Relaxed surfaces of ZrWMn (Imma)

Miller indices refer to the conventional cell with roughly a = 5.3 Å, b = 5.3 Å, c = 7.2 Å. A slab's termination, or an adsorbate's site, needn't be the most stable one. Unless it was free, the lattice is the bulk crystal's, which may come from another functional.

A (101) slab (12 Mn, 12 W and 12 Zr atoms, net moment 5.2 μB), relaxed in r2SCAN:
36
Lattice="5.2911 0 0 0 9.0274 0 0 0 27.7367" pbc="T T F"
W 3.968 2.44 7.78
Zr 1.323 1.023 8.193
Zr 3.968 5.325 8.204
W 3.968 0.757 9.587
W 1.323 5.318 9.589
Mn 0.017 7.518 9.626
Mn 2.629 7.518 9.626
Mn 2.651 3.093 9.655
Mn 5.286 3.093 9.655
Zr 1.323 0.82 11.208
Zr 3.968 5.316 11.229
W 1.323 3.842 11.747
W 3.968 8.34 11.757
Zr 3.968 2.329 12.256
Zr 1.323 6.836 12.284
Mn 0 0.084 13.868
Mn 2.646 0.084 13.868
W 1.323 2.35 13.862
Mn 0 4.597 13.868
Mn 2.646 4.597 13.868
W 3.968 6.845 13.875
Zr 3.968 2.359 15.453
Zr 1.323 6.866 15.481
W 1.323 0.855 15.98
W 3.968 5.353 15.99
Zr 1.323 3.879 16.507
Zr 3.968 8.375 16.528
Mn 2.662 1.677 18.111
Mn 5.275 1.677 18.111
W 3.968 3.877 18.148
Mn 0.005 6.102 18.082
Mn 2.64 6.102 18.082
W 1.323 8.438 18.149
Zr 1.323 3.87 19.532
Zr 3.968 8.172 19.544
W 1.323 6.755 19.957

A (001) slab (8 Mn, 8 W and 8 Zr atoms, net moment 3.3 μB), relaxed in r2SCAN with the first 9 atoms held:
24
Lattice="5.1877 0 0 0 5.2911 0 0 0 28.8466" pbc="T T F"
W 1.297 1.323 12.112
W 3.891 1.323 12.112
Zr 0 3.968 13.03
Mn 2.594 0 13.959
Mn 2.594 2.646 13.959
Zr 0 1.323 14.888
W 1.297 3.968 15.806
W 3.891 3.968 15.806
Zr 2.594 1.323 16.723
Zr 0 1.323 7.663
W 1.288 3.968 8.424
W 3.899 3.968 8.424
Zr 2.594 1.323 9.367
Mn 0 2.651 10.253
Mn 0 5.286 10.253
Zr 2.594 3.968 11.163
Mn 0 0.001 17.659
Mn 0 2.645 17.659
Zr 2.594 3.968 18.566
W 1.294 1.323 19.506
W 3.894 1.323 19.506
Zr 0 3.968 20.414
Mn 2.594 2.683 21.364
Mn 2.594 5.254 21.364

A (211) slab (20 Mn, 20 W and 20 Zr atoms), relaxed in r2SCAN with the first 22 atoms held:
60
Lattice="9.0872 0 0 -2.9256 10.0464 0 0 0 25.2717" pbc="T T F"
Mn 7.547 0.837 11.108
Mn 6.084 5.86 11.108
Zr 1.526 4.476 11.943
Zr 0.063 9.499 11.943
W 0.731 1.507 12.218
W 5.275 1.507 12.218
Mn 4.544 4.018 12.218
W -0.731 6.53 12.218
W 3.812 6.53 12.218
Mn 3.081 9.041 12.218
Zr 7.562 3.561 12.494
Zr 6.099 8.584 12.494
Mn 3.003 2.176 13.329
Mn 1.54 7.2 13.329
Zr 7.532 0.792 14.164
Zr 6.069 5.815 14.164
Mn 1.463 0.334 14.44
W 0.731 2.846 14.44
W 5.275 2.846 14.44
Mn 0 5.358 14.44
W -0.731 7.869 14.44
W 3.812 7.869 14.44
Zr 1.484 1.78 7.619
Zr 0.021 6.803 7.619
Mn 4.545 1.375 7.739
Mn 3.082 6.398 7.739
W -0.8 3.761 7.944
W 3.83 3.816 7.926
W -2.263 8.784 7.944
W 2.367 8.839 7.926
Zr 7.562 0.851 8.065
Zr 6.1 5.874 8.065
Mn 1.515 4.491 8.842
Mn 0.052 9.515 8.842
Zr 6.073 3.118 9.734
Zr 4.61 8.141 9.734
W 5.307 0.135 9.98
W 0.708 0.168 9.978
Mn -0.012 2.653 9.994
W -0.754 5.191 9.978
W 3.844 5.159 9.98
Mn -1.475 7.677 9.994
Zr 3.018 2.221 10.275
Zr 1.555 7.245 10.275
Zr 3.016 4.884 14.712
Zr 1.553 9.907 14.712
Mn 7.57 3.536 15.572
Mn 6.108 8.559 15.572
Zr 2.992 2.116 16.378
Zr 1.529 7.139 16.378
W 0.77 4.195 16.56
W 5.275 4.15 16.577
W -0.693 9.219 16.56
W 3.812 9.173 16.577
Mn 6.082 1.607 16.665
Mn 4.619 6.63 16.665
Zr -0.031 1.179 16.837
Zr -1.494 6.202 16.837
Mn 3.017 4.722 17.777
Mn 1.554 9.745 17.777

A (013) slab (20 Mn, 20 W and 20 Zr atoms), relaxed in r2SCAN with the first 22 atoms held:
60
Lattice="5.1877 0 0 0 17.5083 0 0 0 25.3312" pbc="T T F"
Mn 2.594 8.035 11.133
Mn 0 16.789 11.133
Zr 2.594 3.271 11.965
Zr 0 12.025 11.965
Mn 0 1.679 12.25
W 1.297 6.057 12.25
W 3.891 6.057 12.25
Mn 2.594 10.434 12.25
W 1.297 14.811 12.25
W 3.891 14.811 12.25
Zr 2.594 0.088 12.534
Zr 0 8.842 12.534
Mn 0 4.078 13.366
Mn 2.594 12.832 13.366
Zr 2.594 8.068 14.198
Zr 0 16.822 14.198
W 1.297 2.099 14.482
W 3.891 2.099 14.482
Mn 0 6.476 14.482
W 1.297 10.853 14.482
W 3.891 10.853 14.482
Mn 2.594 15.231 14.482
Zr 0 2.544 7.588
Zr 2.594 11.298 7.588
Mn 2.594 0.772 7.697
Mn 0 9.527 7.697
W 1.263 5.233 7.867
W 3.925 5.233 7.867
W 1.331 13.988 7.867
W 3.857 13.988 7.867
Zr 2.594 7.986 8.15
Zr 0 16.74 8.15
Mn 2.594 3.275 8.906
Mn 0 12.029 8.906
Zr 0 7.209 9.772
Zr 2.594 15.963 9.772
W 1.293 1.258 9.984
W 3.895 1.258 9.984
Mn 2.594 5.649 10.015
W 1.301 10.013 9.984
W 3.887 10.013 9.984
Mn 0 14.403 10.015
Zr 0 4.065 10.312
Zr 2.594 12.819 10.312
Zr 2.594 4.912 14.758
Zr 0 13.666 14.758
Mn 2.594 0.103 15.587
Mn 0 8.857 15.587
Zr 0 4.169 16.417
Zr 2.594 12.923 16.417
W 1.339 6.942 16.663
W 3.849 6.942 16.663
W 1.255 15.696 16.663
W 3.932 15.696 16.663
Mn 2.594 2.517 16.775
Mn 0 11.271 16.775
Zr 0 0.9 16.925
Zr 2.594 9.654 16.925
Mn 2.594 4.911 17.931
Mn 0 13.665 17.931

A (103) slab (20 Mn, 20 W and 20 Zr atoms, net moment 0.8 μB), relaxed in r2SCAN:
60
Lattice="5.2911 0 0 0 17.2276 0 0 0 26.1235" pbc="T T F"
W 1.323 14.411 7.649
Zr 3.968 10.556 8.378
Zr 1.323 2.004 8.47
Mn 2.689 7.854 8.592
Mn 5.248 7.854 8.592
W 1.323 12.192 8.631
Mn 0.021 16.345 8.601
Mn 2.624 16.345 8.601
W 3.968 3.562 8.825
Zr 3.968 13.68 8.915
Zr 1.323 5.07 8.978
W 3.968 1.159 9.67
W 1.323 9.845 9.672
Zr 3.968 5.902 10.581
Zr 1.323 14.481 10.578
Mn 0.002 3.167 10.834
Mn 2.643 3.167 10.834
W 1.323 7.467 10.808
Mn 0.001 11.772 10.842
Mn 2.644 11.772 10.842
W 3.968 16.079 10.838
Zr 1.323 0.43 11.102
Zr 3.968 9.056 11.116
W 1.323 5.132 11.959
W 3.968 13.737 11.956
Zr 3.968 1.233 12.755
Zr 1.323 9.838 12.781
W 1.323 2.79 13.051
Mn 0 7.096 13.062
Mn 2.646 7.096 13.062
W 3.968 11.401 13.073
Mn 0 15.709 13.062
Mn 2.646 15.709 13.062
Zr 3.968 4.353 13.343
Zr 1.323 12.958 13.368
W 1.323 0.455 14.168
W 3.968 9.059 14.165
Zr 1.323 5.135 15.008
Zr 3.968 13.762 15.021
Mn 2.647 2.419 15.282
Mn 5.29 2.419 15.282
W 3.968 6.724 15.315
Mn 2.648 11.024 15.289
Mn 5.289 11.024 15.289
W 1.323 15.34 15.286
Zr 1.323 8.289 15.543
Zr 3.968 16.938 15.546
W 3.968 4.346 16.452
W 1.323 13.032 16.454
Zr 3.968 9.121 17.145
Zr 1.323 0.512 17.208
W 1.323 10.629 17.299
W 3.968 2 17.493
Mn 0.043 6.337 17.531
Mn 2.602 6.337 17.531
Mn 2.667 15.074 17.523
Mn 5.27 15.074 17.523
Zr 1.323 3.635 17.746
Zr 3.968 12.187 17.654
W 3.968 17.008 18.475

A (110) slab (24 Mn, 24 W and 24 Zr atoms, net moment 2.4 μB), relaxed in r2SCAN:
72
Lattice="7.41 0 0 0 14.7758 0 0 0 26.1128" pbc="T T F"
Zr 6.509 10.305 7.743
Zr 2.731 13.897 7.731
Mn 1.843 3.612 8.404
Mn 5.633 7.429 8.378
Mn 1.838 11.035 8.442
Mn 5.462 14.655 8.418
W 3.598 1.761 8.52
W 3.794 9.374 8.528
W 7.394 12.987 8.494
W 7.37 5.49 8.619
Zr 0.818 0.942 9.347
Zr 4.579 4.589 9.306
Zr 0.938 8.296 9.374
Zr 4.592 12.033 9.455
W 1.789 5.54 10.249
Mn 3.58 0.009 10.33
W 5.447 1.84 10.252
Mn 7.286 3.711 10.283
Mn 3.649 7.407 10.259
W 5.509 9.271 10.299
Mn 7.362 11.076 10.328
W 1.755 12.939 10.304
Zr 2.678 2.736 11.177
Zr 6.404 6.439 11.172
Zr 2.706 10.147 11.215
Zr 6.384 13.85 11.228
Mn 1.723 0.002 12.149
W 7.273 1.843 12.095
Mn 5.427 3.686 12.109
W 3.601 5.525 12.085
Mn 1.756 7.384 12.122
W 7.326 9.227 12.145
Mn 5.466 11.084 12.173
W 3.591 12.922 12.161
Zr 0.794 4.617 13.037
Zr 4.481 0.928 13.051
Zr 4.525 8.316 13.061
Zr 0.803 12.005 13.076
Mn 3.541 3.696 13.939
W 1.681 1.839 13.967
W 5.416 5.534 13.952
Mn 7.283 7.39 13.963
W 1.734 9.231 14.018
Mn 3.58 11.074 14.004
W 5.406 12.913 14.028
Mn 7.251 14.772 13.991
Zr 6.301 2.759 14.898
Zr 2.623 6.462 14.885
Zr 6.329 10.124 14.936
Zr 2.603 13.827 14.941
W 3.498 1.883 15.813
Mn 1.644 3.688 15.785
W 7.252 5.551 15.808
Mn 5.427 7.397 15.783
Mn 1.721 11.099 15.83
Mn 5.358 0.019 15.853
W 3.559 9.228 15.86
W 7.218 12.928 15.863
Zr 0.659 0.909 16.739
Zr 4.415 4.645 16.658
Zr 0.779 8.33 16.765
Zr 4.428 11.976 16.807
W 1.637 12.878 17.494
W 5.212 1.986 17.585
W 1.613 5.599 17.619
W 5.408 9.149 17.592
Mn 3.374 0.041 17.735
Mn 7.168 3.647 17.67
Mn 3.545 7.267 17.695
Mn 7.164 11 17.708
Zr 2.498 2.917 18.37
Zr 6.276 6.509 18.382

A (100) slab (8 Mn, 8 W and 8 Zr atoms, net moment 2.1 μB), relaxed in r2SCAN with the first 12 atoms held:
24
Lattice="5.2911 0 0 0 7.3879 0 0 0 24.0785" pbc="T T F"
Mn 0 0 10.094
Mn 2.646 0 10.094
Zr 3.968 2.765 10.094
Zr 1.323 4.623 10.094
W 1.323 1.847 11.391
W 3.968 5.541 11.391
Zr 3.968 0.929 12.688
Mn 0 3.694 12.688
Mn 2.646 3.694 12.688
Zr 1.323 6.459 12.688
W 1.323 1.847 13.985
W 3.968 5.541 13.985
Mn 0 3.694 7.516
Mn 2.646 3.694 7.516
Zr 3.968 0.895 7.654
Zr 1.323 6.493 7.654
W 1.323 1.834 8.76
W 3.968 5.554 8.76
Zr 3.968 2.771 15.278
Zr 1.323 4.617 15.278
Mn 0 0 15.38
Mn 2.646 0 15.38
W 1.323 1.885 16.41
W 3.968 5.503 16.41

A (112) slab (16 Mn, 16 W and 16 Zr atoms), relaxed in r2SCAN with the first 24 atoms held:
48
Lattice="7.41 0 0 -0.1462 10.4627 0 0 0 24.1588" pbc="T T F"
Mn 3.778 2.594 10.116
W 0.037 5.209 10.116
Mn 3.705 7.825 10.116
W -0.037 10.441 10.116
Mn 5.667 1.282 11.423
Zr 1.018 2.594 11.428
W 5.631 3.898 11.423
Zr 2.834 5.202 11.419
Mn 5.594 6.514 11.423
Zr 0.945 7.825 11.428
W 5.557 9.129 11.423
Zr 2.76 10.433 11.419
W 3.815 2.586 12.731
Mn 0.073 5.202 12.731
W 3.742 7.818 12.731
Mn 0 10.433 12.731
W 1.999 1.275 14.039
Zr 6.612 2.579 14.035
Mn 1.962 3.891 14.039
Zr 4.723 5.203 14.043
W 1.926 6.506 14.039
Zr 6.539 7.81 14.035
Mn 1.889 9.122 14.039
Zr 4.649 10.434 14.043
Mn 7.286 5.184 7.432
Mn 7.212 10.415 7.432
W 3.797 2.555 7.767
W 3.724 7.786 7.767
W 1.891 1.265 8.801
Zr 6.532 2.585 8.838
W 1.818 6.497 8.801
Zr 6.459 7.816 8.838
Mn 1.906 3.897 8.879
Zr 4.577 5.199 8.856
Mn 1.833 9.129 8.879
Zr 4.504 10.43 8.856
Mn 3.818 2.625 15.379
W 0.121 5.176 15.39
Mn 3.745 7.857 15.379
W 0.048 10.407 15.39
Zr 1.051 2.597 16.537
W 5.678 3.863 16.499
Zr 2.933 5.194 16.512
Zr 0.978 7.828 16.537
W 5.605 9.094 16.499
Zr 2.86 10.425 16.512
Mn 5.709 1.303 16.703
Mn 5.635 6.534 16.703

A (031) slab (28 Mn, 28 W and 28 Zr atoms), relaxed in r2SCAN:
84
Lattice="5.1877 0 0 0 22.7865 0 0 0 27.0084" pbc="T T F"
Mn 0 0.432 7.478
Zr 0 5.247 7.849
Zr 2.594 16.624 7.882
Mn 2.594 19.966 8.247
Mn 0 8.578 8.26
W 1.289 2.716 8.365
W 3.899 2.716 8.365
W 1.295 14.117 8.423
W 3.893 14.117 8.423
Zr 2.594 0.131 9.081
Zr 0 11.508 9.057
Mn 2.594 4.722 9.27
Mn 0 16.13 9.305
Zr 2.594 9.618 9.477
Zr 0 21.024 9.52
W 1.29 6.893 9.978
W 3.898 6.893 9.978
W 1.303 18.299 10.002
W 3.885 18.299 10.002
Mn 0 1.287 10.113
Mn 2.594 12.684 10.087
Zr 0 4.206 10.736
Zr 2.594 15.606 10.747
Mn 0 9.016 10.908
Mn 2.594 20.419 10.93
Zr 2.594 2.455 11.176
Zr 0 13.852 11.151
Mn 2.594 5.457 11.769
W 1.296 11.147 11.784
W 3.892 11.147 11.784
Mn 0 16.862 11.793
W 1.297 22.538 11.84
W 3.891 22.538 11.84
Zr 2.594 8.434 12.384
Zr 0 19.823 12.438
Mn 0 1.845 12.683
Mn 2.594 13.235 12.66
Zr 0 6.657 12.81
Zr 2.594 18.048 12.842
W 1.297 3.947 13.504
W 3.891 3.947 13.504
Mn 0 9.644 13.478
W 1.297 15.34 13.504
W 3.891 15.34 13.504
Mn 2.594 21.036 13.53
Zr 2.594 1.237 14.198
Zr 0 12.632 14.166
Mn 2.594 6.049 14.325
Mn 0 17.445 14.348
Zr 2.594 10.858 14.569
Zr 0 22.246 14.624
Mn 0 2.436 15.239
W 1.297 8.142 15.168
W 3.89 8.142 15.168
Mn 2.594 13.819 15.215
W 1.298 19.533 15.224
W 3.889 19.533 15.224
Zr 0 5.439 15.832
Zr 2.594 16.828 15.857
Mn 0 10.261 16.078
Mn 2.594 21.664 16.099
Zr 2.594 3.688 16.272
Zr 0 15.074 16.261
Mn 2.594 6.607 16.895
Mn 0 17.996 16.921
W 1.304 1 17.029
W 3.884 1 17.029
W 1.291 12.381 17.005
W 3.897 12.381 17.005
Zr 2.594 9.656 17.488
Zr 0 21.062 17.531
Mn 0 3.171 17.738
Mn 2.594 14.55 17.702
Zr 0 7.763 17.927
Zr 2.594 19.172 17.951
W 1.305 5.177 18.643
W 3.883 5.177 18.643
W 1.299 16.563 18.585
W 3.889 16.563 18.585
Mn 2.594 22.102 18.748
Mn 0 10.714 18.761
Zr 0 14.056 19.126
Zr 2.594 2.646 19.158
Mn 2.594 7.461 19.53
